Relaxed structures from a DFT study of a single Cu adatom on W(110) with In in a quarter of its top layer

They can include metastable forms and reference structures, such as a clean host or a free molecule. Learned potentials proposed many of the starting structures, and made any amorphous part.

A clean slab (In4W60), relaxed in r2SCAN+rVV10 with the first 32 atoms held:
64
Lattice="10.9521 0 0 -3.6507 10.3257 0 0 0 22.2" pbc="T T F"
W 0 0 2
W 2.738 0 2
W 5.476 0 2
W 8.214 0 2
W -0.913 2.581 2
W 1.825 2.581 2
W 4.563 2.581 2
W 7.301 2.581 2
W -1.825 5.163 2
W 0.913 5.163 2
W 3.651 5.163 2
W 6.389 5.163 2
W -2.738 7.744 2
W 0 7.744 2
W 2.738 7.744 2
W 5.476 7.744 2
W 0.913 1.291 4.236
W 3.651 1.291 4.236
W 6.389 1.291 4.236
W 9.127 1.291 4.236
W 0 3.872 4.236
W 2.738 3.872 4.236
W 5.476 3.872 4.236
W 8.214 3.872 4.236
W -0.913 6.454 4.236
W 1.825 6.454 4.236
W 4.563 6.454 4.236
W 7.301 6.454 4.236
W -1.825 9.035 4.236
W 0.913 9.035 4.236
W 3.651 9.035 4.236
W 6.389 9.035 4.236
W 2.697 0.029 6.481
W 8.173 0.029 6.481
W -0.872 2.553 6.481
W 1.832 2.59 6.479
W 4.604 2.553 6.481
W 7.308 2.59 6.479
W 0.872 5.192 6.481
W 3.644 5.154 6.479
W 6.348 5.192 6.481
W 9.12 5.154 6.479
W -2.697 7.715 6.481
W 2.779 7.715 6.481
W 0.006 7.753 6.479
W 5.482 7.753 6.479
W 1.819 10.317 6.479
W 7.295 10.317 6.479
W 3.651 1.291 8.588
W 9.127 1.291 8.588
W 0 3.872 8.588
W 2.738 3.872 8.608
W 5.476 3.872 8.588
W 8.214 3.872 8.608
W 1.825 6.454 8.588
W 7.301 6.454 8.588
W -1.825 9.035 8.588
W 0.913 9.035 8.608
W 3.651 9.035 8.588
W 6.389 9.035 8.608
In 0.913 1.291 9.311
In 6.389 1.291 9.311
In -0.913 6.454 9.311
In 4.563 6.454 9.311

A clean slab (In4W60), relaxed in PBEsol with the first 32 atoms held:
64
Lattice="10.9275 0 0 -3.6425 10.3025 0 0 0 22.1501" pbc="T T F"
W 0 0 1.995
W 2.732 0 1.995
W 5.464 0 1.995
W 8.196 0 1.995
W -0.911 2.576 1.995
W 1.821 2.576 1.995
W 4.553 2.576 1.995
W 7.285 2.576 1.995
W -1.821 5.151 1.995
W 0.911 5.151 1.995
W 3.642 5.151 1.995
W 6.374 5.151 1.995
W -2.732 7.727 1.995
W 0 7.727 1.995
W 2.732 7.727 1.995
W 5.464 7.727 1.995
W 0.911 1.288 4.226
W 3.643 1.288 4.226
W 6.374 1.288 4.226
W 9.106 1.288 4.226
W 0 3.863 4.226
W 2.732 3.863 4.226
W 5.464 3.863 4.226
W 8.196 3.863 4.226
W -0.911 6.439 4.226
W 1.821 6.439 4.226
W 4.553 6.439 4.226
W 7.285 6.439 4.226
W -1.821 9.015 4.226
W 0.911 9.015 4.226
W 3.643 9.015 4.226
W 6.374 9.015 4.226
W 2.693 0.027 6.458
W 8.157 0.027 6.458
W -0.872 2.548 6.458
W 4.592 2.548 6.458
W 1.827 2.584 6.463
W 7.291 2.584 6.463
W 3.637 5.143 6.463
W 9.101 5.143 6.463
W 0.872 5.179 6.458
W 6.336 5.179 6.458
W -2.693 7.699 6.458
W 0.006 7.735 6.463
W 2.771 7.699 6.458
W 5.469 7.735 6.463
W 1.816 10.295 6.463
W 7.279 10.295 6.463
W 3.643 1.288 8.56
W 9.106 1.288 8.56
W 0 3.863 8.56
W 2.732 3.863 8.585
W 5.464 3.863 8.56
W 8.196 3.863 8.585
W 1.821 6.439 8.56
W 7.285 6.439 8.56
W -1.821 9.015 8.56
W 0.911 9.015 8.585
W 3.643 9.015 8.56
W 6.374 9.015 8.585
In 0.911 1.288 9.299
In 6.374 1.288 9.299
In -0.911 6.439 9.299
In 4.553 6.439 9.299

A clean slab (In4W60), relaxed in RPBE with the first 32 atoms held:
64
Lattice="11.0765 0 0 -3.6922 10.443 0 0 0 22.4522" pbc="T T F"
W 0 0 2.023
W 2.769 0 2.023
W 5.538 0 2.023
W 8.307 0 2.023
W -0.923 2.611 2.023
W 1.846 2.611 2.023
W 4.615 2.611 2.023
W 7.384 2.611 2.023
W -1.846 5.222 2.023
W 0.923 5.222 2.023
W 3.692 5.222 2.023
W 6.461 5.222 2.023
W -2.769 7.832 2.023
W 0 7.832 2.023
W 2.769 7.832 2.023
W 5.538 7.832 2.023
W 0.923 1.305 4.284
W 3.692 1.305 4.284
W 6.461 1.305 4.284
W 9.23 1.305 4.284
W 0 3.916 4.284
W 2.769 3.916 4.284
W 5.538 3.916 4.284
W 8.307 3.916 4.284
W -0.923 6.527 4.284
W 1.846 6.527 4.284
W 4.615 6.527 4.284
W 7.384 6.527 4.284
W -1.846 9.138 4.284
W 0.923 9.138 4.284
W 3.692 9.138 4.284
W 6.461 9.138 4.284
W 2.727 0.03 6.552
W 8.265 0.03 6.552
W -0.881 2.581 6.552
W 1.853 2.62 6.554
W 4.657 2.581 6.552
W 7.391 2.62 6.554
W 3.686 5.212 6.554
W 9.224 5.212 6.554
W 0.881 5.251 6.552
W 6.419 5.251 6.552
W -2.727 7.803 6.552
W 0.006 7.841 6.554
W 2.811 7.803 6.552
W 5.545 7.841 6.554
W 1.84 10.434 6.554
W 7.378 10.434 6.554
W 3.692 1.305 8.676
W 9.23 1.305 8.676
W 0 3.916 8.676
W 2.769 3.916 8.699
W 5.538 3.916 8.676
W 8.307 3.916 8.699
W 1.846 6.527 8.676
W 7.384 6.527 8.676
W -1.846 9.138 8.676
W 0.923 9.138 8.699
W 3.692 9.138 8.676
W 6.461 9.138 8.699
In 0.923 1.305 9.494
In 6.461 1.305 9.494
In -0.923 6.527 9.494
In 4.615 6.527 9.494
